Relaxed crystal structures

Pd8Te (I4/mmm), relaxed in r2SCAN:
{"group": "I4/mmm", "cell": {"a": 8.32, "c": 4.049}, "sites": [["Te", "2a", 0, 0, 0], ["Pd", "8h", 0.3314, 0.3314, 0], ["Pd", "8i", 0.3343, 0, 0]]}

Pd4Te (P-421c), relaxed in r2SCAN:
{"group": "P-42_1c", "cell": {"a": 5.439, "c": 5.803}, "sites": [["Te", "2a", 0, 0, 0], ["Pd", "8e", 0.3902, 0.2284, 0.1467]]}

Pd4Te (P-421c), relaxed in LDA:
{"group": "P-42_1c", "cell": {"a": 5.33, "c": 5.707}, "sites": [["Te", "2a", 0, 0, 0], ["Pd", "8e", 0.3934, 0.2287, 0.145]]}

Pd3Te (I-4), relaxed in r2SCAN:
{"group": "I-4", "cell": {"a": 10.35, "c": 5.199}, "sites": [["Pd", "8g", 0.0722, 0.1114, 0.2116], ["Pd", "8g", 0.3609, 0.0302, 0.9748], ["Pd", "8g", 0.1792, 0.2217, 0.7718], ["Te", "8g", 0.2786, 0.0403, 0.472]]}

Pd5Te (P-62m), relaxed in r2SCAN:
{"group": "P-62m", "cell": {"a": 4.885, "c": 4.629}, "sites": [["Te", "1a", 0, 0, 0], ["Pd", "2c", "1/3", "2/3", 0], ["Pd", "3g", 0.3352, 0, 0.5]]}

Pd5Te (C2/m), relaxed in r2SCAN:
{"group": "C2/m", "cell": {"a": 5.703, "b": 7.963, "c": 8.637, "beta": 96.82}, "sites": [["Pd", "4g", 0, 0.1981, 0], ["Pd", "4i", 0.2578, 0, 0.5137], ["Pd", "4i", 0.3336, 0, 0.8524], ["Pd", "8j", 0.0233, 0.2393, 0.6678], ["Te", "4i", 0.2334, 0, 0.2095]]}

Pd15Te4 (I-43d), relaxed in r2SCAN:
{"group": "I-43d", "cell": {"a": 10.803}, "sites": [["Pd", "12a", 0.375, 0, 0.25], ["Pd", "48e", 0.114, 0.1635, 0.9597], ["Te", "16c", 0.2078, 0.2078, 0.2078]]}

Pd15Te4 (P213), no spin, relaxed in r2SCAN:
{"group": "P2_13", "cell": {"a": 10.805}, "sites": [["Pd", "12b", -0.0047, 0.2174, 0.3763], ["Pd", "12b", 0.0304, 0.3892, 0.1826], ["Pd", "12b", 0.0503, 0.6207, 0.3595], ["Pd", "12b", 0.0989, 0.6245, 0.7076], ["Pd", "12b", 0.0647, 0.3328, 0.7792], ["Te", "4a", 0.2018, 0.2018, 0.2018], ["Te", "4a", 0.4617, 0.4617, 0.4617], ["Te", "4a", 0.7125, 0.7125, 0.7125], ["Te", "4a", 0.9514, 0.9514, 0.9514]]}

Pd15Te4 (P213), relaxed in r2SCAN:
{"group": "P2_13", "cell": {"a": 10.805}, "sites": [["Pd", "12b", -0.0051, 0.2173, 0.3764], ["Pd", "12b", 0.0306, 0.3887, 0.1825], ["Pd", "12b", 0.0504, 0.6209, 0.3596], ["Pd", "12b", 0.0991, 0.6246, 0.7074], ["Pd", "12b", 0.0645, 0.3326, 0.7792], ["Te", "4a", 0.2019, 0.2019, 0.2019], ["Te", "4a", 0.4617, 0.4617, 0.4617], ["Te", "4a", 0.7127, 0.7127, 0.7127], ["Te", "4a", 0.9516, 0.9516, 0.9516]]}

Pd3Te2 (R32), relaxed in LDA:
{"group": "R32", "cell": {"a": 6.678, "c": 7.864}, "sites": [["Pd", "9e", 0.244, 0, 0.5], ["Te", "6c", 0, 0, 0.2332]]}

Pd7Te2 (R-3), relaxed in LDA:
{"group": "R-3", "cell": {"a": 11.657, "c": 10.953}, "sites": [["Pd", "6c", 0, 0, 0.3779], ["Pd", "18f", 0.0158, 0.2369, 0.4528], ["Pd", "18f", 0.036, 0.1866, 0.1878], ["Pd", "18f", 0.0461, 0.2489, 0.9412], ["Pd", "3a", 0, 0, 0], ["Te", "18f", 0.04, 0.2319, 0.6888]]}

Pd27Te5 (F-43m), relaxed in r2SCAN:
{"group": "F-43m", "cell": {"a": 12.715}, "sites": [["Te", "4a", 0, 0, 0], ["Te", "16e", 0.6255, 0.6255, 0.6255], ["Pd", "4c", 0.25, 0.25, 0.25], ["Pd", "4b", 0.5, 0.5, 0.5], ["Pd", "4d", 0.75, 0.75, 0.75], ["Pd", "16e", 0.1235, 0.1235, 0.1235], ["Pd", "16e", 0.3668, 0.3668, 0.3668], ["Pd", "16e", 0.8839, 0.8839, 0.8839], ["Pd", "24f", 0.2618, 0, 0], ["Pd", "24g", 0.9937, 0.25, 0.25]]}
